Relaxed structures from a DFT study of Ti(C2H4)F3 adsorbed on Al-terminated γ-TiAl(110)

They can include metastable forms and reference structures, such as a clean host or a free molecule. Learned potentials proposed many of the starting structures, and made any amorphous part.

A slab (Al48C2F3H4Ti37), relaxed in rev-vdW-DF2 with the first 48 atoms held:
94
Lattice="12.1905 0 0 -4.0635 11.2331 0 0 0 25" pbc="T T F"
Al 0 1.404 6
Al 4.064 1.404 6
Al 8.127 1.404 6
Al 0 4.212 6
Al 4.064 4.212 6
Al 8.127 4.212 6
Al 0 7.021 6
Al 4.064 7.021 6
Al 8.127 7.021 6
Al 0 9.829 6
Al 4.064 9.829 6
Al 8.127 9.829 6
Ti 2.032 0 7.404
Ti 6.095 0 7.404
Ti 10.159 0 7.404
Ti 2.032 2.808 7.404
Ti 6.095 2.808 7.404
Ti 10.159 2.808 7.404
Ti -2.032 5.617 7.404
Ti 2.032 5.617 7.404
Ti 6.095 5.617 7.404
Ti -2.032 8.425 7.404
Ti 2.032 8.425 7.404
Ti 6.095 8.425 7.404
Al 0 1.404 8.808
Al 4.064 1.404 8.808
Al 8.127 1.404 8.808
Al 0 4.212 8.808
Al 4.064 4.212 8.808
Al 8.127 4.212 8.808
Al 0 7.021 8.808
Al 4.064 7.021 8.808
Al 8.127 7.021 8.808
Al 0 9.829 8.808
Al 4.064 9.829 8.808
Al 8.127 9.829 8.808
Ti 2.032 0 10.212
Ti 6.095 0 10.212
Ti 10.159 0 10.212
Ti 2.032 2.808 10.212
Ti 6.095 2.808 10.212
Ti 10.159 2.808 10.212
Ti -2.032 5.617 10.212
Ti 2.032 5.617 10.212
Ti 6.095 5.617 10.212
Ti -2.032 8.425 10.212
Ti 2.032 8.425 10.212
Ti 6.095 8.425 10.212
Al 4.071 1.415 11.633
Al 8.119 1.411 11.637
Al 4.07 4.21 11.644
Al 8.122 4.215 11.636
Al -0.004 7 11.637
Al 4.068 7.019 11.618
Al 8.129 7.029 11.628
Al -0.002 9.823 11.621
Al 4.063 9.827 11.621
Al 8.132 9.85 11.644
Al -0.004 1.403 11.658
Al -0.006 4.205 11.654
Ti 6.099 5.62 13.035
Ti -2.026 8.432 13.034
Ti 2.021 8.4 13.01
Ti 6.105 8.441 13.027
Ti 2.028 11.231 12.988
Ti 2.098 0.025 13.084
Ti 10.095 0.015 13.086
Ti 2.043 2.803 13.069
Ti 6.071 2.837 13.087
Ti 10.116 2.801 13.093
Ti 2.072 5.587 13.071
Ti 10.114 5.603 13.075
Al 0.004 6.995 14.348
Al 4.066 7.046 14.32
Al 8.127 7.064 14.346
Al 0.03 9.798 14.342
Al 4.034 9.803 14.334
Al -0.001 1.402 14.385
Al -0.002 4.205 14.387
Al 8.134 9.859 14.351
Al 4.097 1.37 14.506
Al 8.101 1.362 14.515
Al 8.152 4.26 14.5
Al 4.07 4.245 14.572
Ti 5.996 2.949 15.989
F 7.449 1.531 16.23
F 7.564 4.189 16.249
F 4.629 1.475 16.266
C 4.243 4.324 16.812
H 4.264 5.421 16.784
H 3.211 3.951 16.886
C 5.183 3.732 17.763
H 5.91 4.396 18.241
H 4.838 2.905 18.39

A slab (Al48C2F3H4Ti37), relaxed in rev-vdW-DF2 with the first 48 atoms held:
94
Lattice="12.1905 0 0 -4.0635 11.2331 0 0 0 25" pbc="T T F"
Al 0 1.404 6
Al 4.064 1.404 6
Al 8.127 1.404 6
Al 0 4.212 6
Al 4.064 4.212 6
Al 8.127 4.212 6
Al 0 7.021 6
Al 4.064 7.021 6
Al 8.127 7.021 6
Al 0 9.829 6
Al 4.064 9.829 6
Al 8.127 9.829 6
Ti 2.032 0 7.404
Ti 6.095 0 7.404
Ti 10.159 0 7.404
Ti 2.032 2.808 7.404
Ti 6.095 2.808 7.404
Ti 10.159 2.808 7.404
Ti -2.032 5.617 7.404
Ti 2.032 5.617 7.404
Ti 6.095 5.617 7.404
Ti -2.032 8.425 7.404
Ti 2.032 8.425 7.404
Ti 6.095 8.425 7.404
Al 0 1.404 8.808
Al 4.064 1.404 8.808
Al 8.127 1.404 8.808
Al 0 4.212 8.808
Al 4.064 4.212 8.808
Al 8.127 4.212 8.808
Al 0 7.021 8.808
Al 4.064 7.021 8.808
Al 8.127 7.021 8.808
Al 0 9.829 8.808
Al 4.064 9.829 8.808
Al 8.127 9.829 8.808
Ti 2.032 0 10.212
Ti 6.095 0 10.212
Ti 10.159 0 10.212
Ti 2.032 2.808 10.212
Ti 6.095 2.808 10.212
Ti 10.159 2.808 10.212
Ti -2.032 5.617 10.212
Ti 2.032 5.617 10.212
Ti 6.095 5.617 10.212
Ti -2.032 8.425 10.212
Ti 2.032 8.425 10.212
Ti 6.095 8.425 10.212
Al 0.004 1.409 11.631
Al 4.052 1.383 11.614
Al 0.017 4.22 11.632
Al 4.05 4.211 11.617
Al 8.123 4.22 11.619
Al 0.013 7.035 11.648
Al 4.068 7.017 11.631
Al 8.121 7.01 11.636
Al -0.001 9.808 11.644
Al 4.071 9.831 11.625
Al 8.121 9.829 11.625
Al 8.121 1.42 11.655
Ti 10.155 0.021 13.035
Ti 6.025 2.811 12.964
Ti 10.194 2.845 13.021
Ti 6.098 8.415 13.008
Ti -2.05 11.213 13.036
Ti 2.038 11.207 13.017
Ti 2.052 2.807 13.063
Ti -1.978 5.633 13.056
Ti 2.048 5.627 13.064
Ti 6.055 5.596 13.094
Ti -2.095 8.403 13.083
Ti 2.118 8.403 13.093
Al 4.081 1.349 14.325
Al 0.004 9.802 14.344
Al -0.014 1.417 14.358
Al 0.02 4.222 14.383
Al 8.152 4.242 14.385
Al 0.021 7.04 14.383
Al 8.09 9.848 14.353
Al 4.099 9.854 14.353
Al 8.167 1.418 14.535
Al 4.015 4.146 14.474
Al 4.081 7.039 14.543
Al 8.138 7.044 14.478
Ti 6.162 5.47 15.745
F 4.694 4.191 16.212
F 7.586 6.777 16.245
C 7.639 2.339 16.317
F 4.724 6.84 16.262
C 7.726 3.87 16.438
H 6.599 2.005 16.452
H 8.733 4.191 16.76
H 8.261 1.846 17.087
H 7.075 4.232 17.277

A slab (Al48C2F3H4Ti37), relaxed in rev-vdW-DF2 with the first 48 atoms held:
94
Lattice="12.1905 0 0 -4.0635 11.2331 0 0 0 25" pbc="T T F"
Al 0 1.404 6
Al 4.064 1.404 6
Al 8.127 1.404 6
Al 0 4.212 6
Al 4.064 4.212 6
Al 8.127 4.212 6
Al 0 7.021 6
Al 4.064 7.021 6
Al 8.127 7.021 6
Al 0 9.829 6
Al 4.064 9.829 6
Al 8.127 9.829 6
Ti 2.032 0 7.404
Ti 6.095 0 7.404
Ti 10.159 0 7.404
Ti 2.032 2.808 7.404
Ti 6.095 2.808 7.404
Ti 10.159 2.808 7.404
Ti -2.032 5.617 7.404
Ti 2.032 5.617 7.404
Ti 6.095 5.617 7.404
Ti -2.032 8.425 7.404
Ti 2.032 8.425 7.404
Ti 6.095 8.425 7.404
Al 0 1.404 8.808
Al 4.064 1.404 8.808
Al 8.127 1.404 8.808
Al 0 4.212 8.808
Al 4.064 4.212 8.808
Al 8.127 4.212 8.808
Al 0 7.021 8.808
Al 4.064 7.021 8.808
Al 8.127 7.021 8.808
Al 0 9.829 8.808
Al 4.064 9.829 8.808
Al 8.127 9.829 8.808
Ti 2.032 0 10.212
Ti 6.095 0 10.212
Ti 10.159 0 10.212
Ti 2.032 2.808 10.212
Ti 6.095 2.808 10.212
Ti 10.159 2.808 10.212
Ti -2.032 5.617 10.212
Ti 2.032 5.617 10.212
Ti 6.095 5.617 10.212
Ti -2.032 8.425 10.212
Ti 2.032 8.425 10.212
Ti 6.095 8.425 10.212
Al 0.014 1.391 11.647
Al 4.066 1.405 11.633
Al 8.123 1.414 11.635
Al 0.013 4.207 11.633
Al 4.052 4.21 11.618
Al 8.125 4.205 11.618
Al -0.002 7.016 11.632
Al 4.056 7.028 11.611
Al -0.003 9.823 11.628
Al 4.059 9.836 11.622
Al 8.134 9.843 11.647
Al 8.122 7.018 11.656
Ti 6.091 0.01 13.015
Ti -2.009 5.591 13.021
Ti 6.041 5.608 12.963
Ti 2.025 8.422 13.018
Ti 6.097 8.448 13.017
Ti 2.113 0.014 13.093
Ti 10.105 0.024 13.076
Ti 2.045 2.797 13.064
Ti 6.059 2.827 13.093
Ti 10.212 2.794 13.055
Ti 2.048 5.607 13.063
Ti -2.045 8.427 13.062
Al 4.085 7.053 14.32
Al 4.042 9.815 14.345
Al 0.019 1.387 14.382
Al 0.012 4.205 14.382
Al 8.153 4.18 14.387
Al -0.012 7.008 14.356
Al 0.021 9.801 14.357
Al 8.126 9.85 14.352
Al 4.076 1.385 14.544
Al 8.145 1.38 14.48
Al 4.018 4.275 14.473
Al 8.158 7.022 14.553
Ti 6.164 2.951 15.743
F 7.593 1.65 16.246
F 4.696 4.229 16.212
F 4.724 1.584 16.262
C 7.637 6.092 16.331
C 7.724 4.559 16.439
H 6.596 6.425 16.47
H 8.731 4.237 16.762
H 8.259 6.577 17.105
H 7.072 4.191 17.274

A slab (Al48C2F3H4Ti37), relaxed in rev-vdW-DF2 with the first 48 atoms held:
94
Lattice="12.1905 0 0 -4.0635 11.2331 0 0 0 25" pbc="T T F"
Al 0 1.404 6
Al 4.064 1.404 6
Al 8.127 1.404 6
Al 0 4.212 6
Al 4.064 4.212 6
Al 8.127 4.212 6
Al 0 7.021 6
Al 4.064 7.021 6
Al 8.127 7.021 6
Al 0 9.829 6
Al 4.064 9.829 6
Al 8.127 9.829 6
Ti 2.032 0 7.404
Ti 6.095 0 7.404
Ti 10.159 0 7.404
Ti 2.032 2.808 7.404
Ti 6.095 2.808 7.404
Ti 10.159 2.808 7.404
Ti -2.032 5.617 7.404
Ti 2.032 5.617 7.404
Ti 6.095 5.617 7.404
Ti -2.032 8.425 7.404
Ti 2.032 8.425 7.404
Ti 6.095 8.425 7.404
Al 0 1.404 8.808
Al 4.064 1.404 8.808
Al 8.127 1.404 8.808
Al 0 4.212 8.808
Al 4.064 4.212 8.808
Al 8.127 4.212 8.808
Al 0 7.021 8.808
Al 4.064 7.021 8.808
Al 8.127 7.021 8.808
Al 0 9.829 8.808
Al 4.064 9.829 8.808
Al 8.127 9.829 8.808
Ti 2.032 0 10.212
Ti 6.095 0 10.212
Ti 10.159 0 10.212
Ti 2.032 2.808 10.212
Ti 6.095 2.808 10.212
Ti 10.159 2.808 10.212
Ti -2.032 5.617 10.212
Ti 2.032 5.617 10.212
Ti 6.095 5.617 10.212
Ti -2.032 8.425 10.212
Ti 2.032 8.425 10.212
Ti 6.095 8.425 10.212
Al 0.011 1.408 11.621
Al 4.051 1.38 11.614
Al 0.017 4.224 11.627
Al 4.046 4.215 11.611
Al 8.121 4.211 11.631
Al 0.007 7.035 11.649
Al 4.066 7.02 11.628
Al 8.12 7 11.641
Al 0 9.808 11.645
Al 4.068 9.838 11.625
Al 8.125 9.822 11.62
Al 8.13 1.428 11.656
Ti 10.177 0.015 13.007
Ti 2.057 2.806 13.047
Ti 5.996 2.811 12.98
Ti 10.232 2.844 13.008
Ti 6.092 8.412 13
Ti -2.048 11.204 13.028
Ti 2.036 11.224 13.041
Ti -1.988 5.622 13.075
Ti 2.042 5.636 13.05
Ti 6.041 5.592 13.1
Ti -2.103 8.395 13.088
Ti 2.114 8.413 13.091
Al 0 1.411 14.347
Al 4.059 1.352 14.338
Al -0.002 9.798 14.344
Al 8.089 9.847 14.349
Al 4.107 9.864 14.347
Al 8.116 1.409 14.449
Al 0.035 4.219 14.385
Al 8.128 4.228 14.417
Al 0.02 7.039 14.381
Al 3.98 4.162 14.466
Al 8.13 7.037 14.485
Al 4.071 7.052 14.534
Ti 6.13 5.477 15.747
C 8.319 2.499 16.219
F 4.565 4.268 16.213
F 7.533 6.817 16.238
F 4.711 6.876 16.253
H 9.397 2.571 16.422
C 7.622 3.868 16.452
H 7.904 1.739 16.908
H 6.62 3.633 16.865
H 8.163 4.469 17.203

A slab (Al48C2F3H4Ti37), relaxed in rev-vdW-DF2 with the first 48 atoms held:
94
Lattice="12.1905 0 0 -4.0635 11.2331 0 0 0 25" pbc="T T F"
Al 0 1.404 6
Al 4.064 1.404 6
Al 8.127 1.404 6
Al 0 4.212 6
Al 4.064 4.212 6
Al 8.127 4.212 6
Al 0 7.021 6
Al 4.064 7.021 6
Al 8.127 7.021 6
Al 0 9.829 6
Al 4.064 9.829 6
Al 8.127 9.829 6
Ti 2.032 0 7.404
Ti 6.095 0 7.404
Ti 10.159 0 7.404
Ti 2.032 2.808 7.404
Ti 6.095 2.808 7.404
Ti 10.159 2.808 7.404
Ti -2.032 5.617 7.404
Ti 2.032 5.617 7.404
Ti 6.095 5.617 7.404
Ti -2.032 8.425 7.404
Ti 2.032 8.425 7.404
Ti 6.095 8.425 7.404
Al 0 1.404 8.808
Al 4.064 1.404 8.808
Al 8.127 1.404 8.808
Al 0 4.212 8.808
Al 4.064 4.212 8.808
Al 8.127 4.212 8.808
Al 0 7.021 8.808
Al 4.064 7.021 8.808
Al 8.127 7.021 8.808
Al 0 9.829 8.808
Al 4.064 9.829 8.808
Al 8.127 9.829 8.808
Ti 2.032 0 10.212
Ti 6.095 0 10.212
Ti 10.159 0 10.212
Ti 2.032 2.808 10.212
Ti 6.095 2.808 10.212
Ti 10.159 2.808 10.212
Ti -2.032 5.617 10.212
Ti 2.032 5.617 10.212
Ti 6.095 5.617 10.212
Ti -2.032 8.425 10.212
Ti 2.032 8.425 10.212
Ti 6.095 8.425 10.212
Al 0.003 1.429 11.644
Al 4.061 1.39 11.617
Al 8.122 1.406 11.617
Al 4.075 4.215 11.624
Al 8.131 4.22 11.643
Al 4.071 7.022 11.627
Al 8.118 7.013 11.633
Al -0.011 9.802 11.636
Al 4.067 9.837 11.62
Al 8.126 9.833 11.627
Al 0.004 4.21 11.654
Al 0 7.013 11.654
Ti 10.174 0.044 13.028
Ti 6.074 2.792 13.024
Ti 2.079 5.618 13.041
Ti 6.085 8.431 13.01
Ti -2.033 11.225 13.03
Ti 1.998 11.208 13.006
Ti 2.119 2.815 13.052
Ti 10.118 2.828 13.111
Ti -2.013 5.621 13.104
Ti 6.068 5.623 13.129
Ti -2.088 8.385 13.085
Ti 2.083 8.407 13.067
Al 4.07 1.355 14.341
Al 8.06 1.36 14.306
Al -0.008 9.79 14.346
Al 4.073 9.863 14.326
Al 8.108 9.87 14.343
Al 0.03 1.441 14.353
Al 0.085 4.209 14.356
Al 0.031 7.009 14.386
Al 4.033 4.166 14.5
Al 8.005 4.18 14.489
Al 4.025 7.085 14.518
Al 8.089 7.09 14.474
Ti 6.064 5.626 15.812
F 7.518 6.957 16.238
C 9.098 4.187 16.269
F 4.637 4.299 16.262
F 4.596 6.961 16.274
H 9.648 5.116 16.439
H 9.686 3.295 16.5
C 7.646 4.22 16.642
H 7.212 3.237 16.869
H 7.442 4.926 17.479
